Relaxed structures: Fm-3m Rh2P(100) on F-43m InAs(100)

5 cells of Rh2P(100) on 4 of InAs(100), with [031] along [01-1]; the film is strained by −1.0% and −1.0% in the plane and +0.5% along its normal. The learned potential PET-MAD placed the film on the substrate, for up to three pairs of terminations. DFT then relaxed up to 6 Å on each side of the interface, with the rest of the substrate held and the rest of the film rigid, and the same atoms of each slab alone.

The interface (32 As, 32 In, 25 P and 50 Rh atoms), relaxed in r2SCAN+rVV10:
139
Lattice="0 8.6093 0 -8.6093 0 0 0 0 50.4" pbc="T T F"
In -4.298 4.301 7.29
In -8.603 8.605 7.29
As -6.111 0.003 7.415
As -2.489 0.003 7.415
As -6.793 4.307 7.415
As -1.806 4.308 7.415
In -6.456 2.156 9.015
In -2.152 2.154 9.014
In -6.457 6.458 9.014
In -2.151 6.461 9.015
As 0 2.145 10.55
As -4.304 2.159 10.551
As -4.305 6.45 10.55
As 0 6.464 10.551
In -4.305 0 12.06
In 0 0 12.06
In -4.305 4.305 12.06
In 0 4.305 12.06
As -6.457 0 13.582
As -2.152 0 13.582
As -6.457 4.305 13.582
As -2.152 4.305 13.582
In -6.457 2.152 15.104
In -2.152 2.152 15.104
In -6.457 6.457 15.104
In -2.152 6.457 15.104
As -4.305 2.152 16.626
As 0 2.152 16.626
As -4.305 6.457 16.626
As 0 6.457 16.626
In -4.305 0 18.148
In 0 0 18.148
In -4.305 4.305 18.148
In 0 4.305 18.148
As -6.457 0 19.67
As -2.152 0 19.67
As -6.457 4.305 19.67
As -2.152 4.305 19.67
In -6.457 2.152 21.192
In -2.152 2.152 21.192
In -6.457 6.457 21.192
In -2.152 6.457 21.192
As -4.305 2.152 22.714
As 0 2.152 22.714
As -4.305 6.457 22.714
As 0 6.457 22.714
In -4.305 0 24.236
In 0 0 24.236
In -4.305 4.305 24.236
In 0 4.305 24.236
As -6.457 4.331 25.691
As -2.152 4.275 25.694
As -6.475 0.145 25.864
As -2.135 8.456 25.866
In -2.391 2.133 27.21
In -6.219 6.469 27.21
In -6.86 2.341 27.446
In -1.748 6.261 27.456
As -4.588 2.757 28.778
In -0.002 4.289 28.762
As -4.025 5.831 28.779
In -4.308 8.599 29.092
As -0.944 1.641 29.475
As -7.675 6.944 29.471
Rh -4.309 4.293 30.697
Rh -7.717 2.591 30.815
Rh -0.903 5.992 30.809
Rh -1.739 3.444 30.907
Rh -6.881 5.142 30.907
Rh -0.004 8.596 30.89
Rh -2.601 0.81 30.982
Rh -5.162 1.746 30.968
Rh -3.457 6.84 30.968
Rh -6.017 7.774 30.981
P -0.005 4.292 32.205
P -6.905 0.868 32.271
P -3.46 2.58 32.262
P -5.159 6.004 32.261
P -1.712 7.715 32.27
Rh -7.76 2.579 33.615
Rh -1.731 3.434 33.641
Rh -4.309 4.292 33.588
Rh -6.888 5.149 33.642
Rh -0.859 6.003 33.613
Rh -0.004 8.596 33.65
Rh -2.589 0.856 33.68
Rh -5.18 1.71 33.671
Rh -3.438 6.873 33.671
Rh -6.029 7.726 33.68
P -0.861 1.717 35.023
P -6.031 3.433 35.022
P -2.587 5.149 35.022
P -7.757 6.866 35.023
P -4.309 8.596 35.037
Rh -2.587 0.848 36.397
Rh -5.17 1.708 36.397
Rh -7.753 2.569 36.397
Rh -1.726 3.43 36.397
Rh -4.309 4.291 36.397
Rh -6.892 5.152 36.397
Rh -0.865 6.013 36.397
Rh -3.448 6.874 36.397
Rh -6.031 7.735 36.397
Rh -0.004 8.596 36.397
P -6.892 0.848 37.779
P -3.448 2.569 37.779
P -0.004 4.291 37.779
P -5.17 6.013 37.779
P -1.726 7.735 37.779
Rh -2.588 0.846 39.145
Rh -5.171 1.707 39.145
Rh -7.754 2.568 39.145
Rh -1.728 3.429 39.145
Rh -4.31 4.29 39.145
Rh -6.893 5.15 39.145
Rh -0.866 6.012 39.145
Rh -3.449 6.872 39.145
Rh -6.032 7.734 39.145
Rh -0.006 8.594 39.145
P -0.866 1.708 40.52
P -6.032 3.43 40.52
P -2.588 5.152 40.52
P -7.754 6.873 40.52
P -4.31 8.595 40.52
Rh -2.588 0.846 41.905
Rh -5.17 1.708 41.906
Rh -7.754 2.568 41.905
Rh -1.727 3.43 41.906
Rh -4.31 4.29 41.905
Rh -6.892 5.152 41.906
Rh -0.867 6.012 41.905
Rh -3.448 6.874 41.906
Rh -6.032 7.734 41.905
Rh -0.005 8.596 41.906
P -6.892 0.846 43.139
P -3.448 2.568 43.139
P -0.005 4.29 43.139
P -5.17 6.012 43.139
P -1.726 7.734 43.139

The strained slab of Fm-3m Rh2P(100) alone (25 P and 50 Rh atoms), relaxed in r2SCAN+rVV10:
75
Lattice="0 8.6093 0 -8.6093 0 0 0 0 25.6" pbc="T T F"
Rh -2.588 0.846 6.708
Rh -5.171 1.708 6.708
Rh -7.754 2.568 6.708
Rh -1.727 3.43 6.708
Rh -4.31 4.29 6.708
Rh -6.893 5.152 6.708
Rh -0.866 6.012 6.708
Rh -3.449 6.874 6.708
Rh -6.032 7.734 6.708
Rh -0.005 8.596 6.708
P -6.893 0.846 7.972
P -3.449 2.568 7.972
P -0.005 4.29 7.972
P -5.171 6.012 7.972
P -1.727 7.734 7.972
Rh -2.588 0.846 9.389
Rh -5.171 1.706 9.389
Rh -7.754 2.567 9.389
Rh -1.727 3.428 9.389
Rh -4.31 4.289 9.389
Rh -6.893 5.15 9.389
Rh -0.866 6.011 9.389
Rh -3.449 6.872 9.389
Rh -6.032 7.733 9.389
Rh -0.005 8.594 9.389
P -0.866 1.706 10.753
P -6.032 3.428 10.753
P -2.588 5.15 10.753
P -7.754 6.872 10.753
P -4.31 8.594 10.753
Rh -2.588 0.845 12.123
Rh -5.171 1.706 12.123
Rh -7.754 2.567 12.123
Rh -1.727 3.428 12.123
Rh -4.31 4.289 12.123
Rh -6.893 5.15 12.123
Rh -0.866 6.011 12.123
Rh -3.449 6.872 12.123
Rh -6.032 7.733 12.123
Rh -0.005 8.594 12.123
P -6.893 0.845 13.504
P -3.449 2.567 13.504
P -0.005 4.289 13.504
P -5.171 6.011 13.504
P -1.727 7.733 13.504
Rh -2.589 0.844 14.87
Rh -5.172 1.704 14.87
Rh -7.755 2.566 14.87
Rh -1.729 3.426 14.87
Rh -4.311 4.287 14.87
Rh -6.894 5.148 14.87
Rh -0.867 6.009 14.87
Rh -3.45 6.87 14.87
Rh -6.033 7.731 14.87
Rh -0.007 8.592 14.87
P -0.867 1.705 16.245
P -6.033 3.427 16.245
P -2.589 5.149 16.245
P -7.755 6.871 16.245
P -4.311 8.593 16.245
Rh -2.59 0.844 17.63
Rh -5.171 1.706 17.631
Rh -7.755 2.566 17.63
Rh -1.728 3.428 17.631
Rh -4.311 4.288 17.63
Rh -6.893 5.149 17.631
Rh -0.868 6.01 17.63
Rh -3.449 6.871 17.631
Rh -6.033 7.731 17.63
Rh -0.006 8.593 17.631
P -6.893 0.844 18.864
P -3.449 2.566 18.864
P -0.006 4.287 18.864
P -5.171 6.009 18.864
P -1.727 7.731 18.864

The interface (32 As, 32 In, 25 P and 50 Rh atoms), relaxed in r2SCAN+rVV10:
139
Lattice="0 8.6093 0 -8.6093 0 0 0 0 51.2" pbc="T T F"
As -2.156 0.004 6.795
As -6.461 4.309 6.795
In -2.152 1.643 8.725
In -6.458 2.656 8.711
In -6.457 5.948 8.725
In -2.154 6.961 8.711
As -8.605 2.158 10.165
As -4.31 2.157 10.164
As -4.301 6.463 10.165
As -0.005 6.462 10.164
In -8.585 0.006 11.712
In -4.329 0.006 11.712
In -4.281 4.311 11.712
In -0.025 4.31 11.712
As -6.457 0 13.224
As -2.152 0 13.224
As -6.457 4.305 13.224
As -2.152 4.305 13.224
In -6.457 2.152 14.746
In -2.152 2.152 14.746
In -6.457 6.457 14.746
In -2.152 6.457 14.746
As -4.305 2.152 16.268
As 0 2.152 16.268
As -4.305 6.457 16.268
As 0 6.457 16.268
In -4.305 0 17.79
In 0 0 17.79
In -4.305 4.305 17.79
In 0 4.305 17.79
As -6.457 0 19.312
As -2.152 0 19.312
As -6.457 4.305 19.312
As -2.152 4.305 19.312
In -6.457 2.152 20.834
In -2.152 2.152 20.834
In -6.457 6.457 20.834
In -2.152 6.457 20.834
As -4.305 2.152 22.356
As 0 2.152 22.356
As -4.305 6.457 22.356
As 0 6.457 22.356
In -4.305 0 23.878
In 0 0 23.878
In -4.305 4.305 23.878
In 0 4.305 23.878
As -6.457 0 25.4
As -2.152 0 25.4
As -6.457 4.305 25.4
As -2.152 4.305 25.4
In -6.473 2.107 26.941
In -2.168 2.193 26.946
In -2.098 6.415 26.921
In -6.479 6.495 26.932
As -4.275 6.376 28.415
As -4.331 2.146 28.489
As -0.01 2.246 28.479
As -0.007 6.662 28.504
In -3.787 8.52 29.946
In -4.969 4.336 30.032
In -8.093 4.487 29.954
In -0.59 0.251 30.21
As -6.476 8.068 30.702
As -2.27 3.766 30.946
Rh -7.433 1.166 32.248
Rh -6.62 3.781 32.211
Rh -3.256 5.517 32.241
Rh -5.804 6.285 32.225
Rh -2.295 8.081 32.199
Rh -1.401 2.004 32.269
Rh -4.08 2.83 32.273
Rh -8.334 7.187 32.269
Rh -4.882 0.261 32.389
Rh -0.608 4.66 32.353
P -3.116 1.155 33.625
P -8.319 2.917 33.6
P -4.891 4.553 33.623
P -1.497 6.376 33.595
P -6.643 8.026 33.655
Rh -4.892 0.29 35.044
Rh -7.477 1.16 34.993
Rh -1.431 2.031 35.009
Rh -4.027 2.865 35.01
Rh -6.619 3.732 34.998
Rh -0.591 4.612 35.04
Rh -3.175 5.463 34.987
Rh -5.769 6.309 34.987
Rh -8.361 7.184 35.005
Rh -2.318 8.054 35.006
P -0.59 0.3 36.385
P -5.762 2.01 36.39
P -2.315 3.744 36.385
P -7.478 5.461 36.386
P -4.043 7.177 36.385
Rh -4.899 0.294 37.757
Rh -7.482 1.155 37.757
Rh -1.455 2.016 37.757
Rh -4.038 2.877 37.757
Rh -6.621 3.738 37.757
Rh -0.594 4.599 37.757
Rh -3.177 5.46 37.757
Rh -5.76 6.321 37.757
Rh -8.343 7.182 37.757
Rh -2.316 8.043 37.757
P -3.177 1.155 39.139
P -8.343 2.877 39.139
P -4.899 4.599 39.139
P -1.455 6.321 39.139
P -6.621 8.043 39.139
Rh -4.9 0.293 40.505
Rh -7.482 1.154 40.504
Rh -1.456 2.015 40.505
Rh -4.039 2.876 40.504
Rh -6.622 3.736 40.505
Rh -0.595 4.598 40.504
Rh -3.178 5.458 40.505
Rh -5.761 6.32 40.504
Rh -8.344 7.18 40.505
Rh -2.317 8.042 40.504
P -0.595 0.294 41.88
P -5.761 2.016 41.88
P -2.317 3.738 41.88
P -7.483 5.459 41.88
P -4.039 7.181 41.88
Rh -4.899 0.294 43.265
Rh -7.483 1.154 43.265
Rh -1.455 2.016 43.265
Rh -4.039 2.876 43.265
Rh -6.621 3.738 43.265
Rh -0.596 4.598 43.265
Rh -3.177 5.46 43.265
Rh -5.761 6.32 43.265
Rh -8.343 7.182 43.265
Rh -2.317 8.042 43.265
P -3.177 1.154 44.499
P -8.343 2.876 44.499
P -4.899 4.598 44.499
P -1.455 6.32 44.499
P -6.621 8.041 44.499
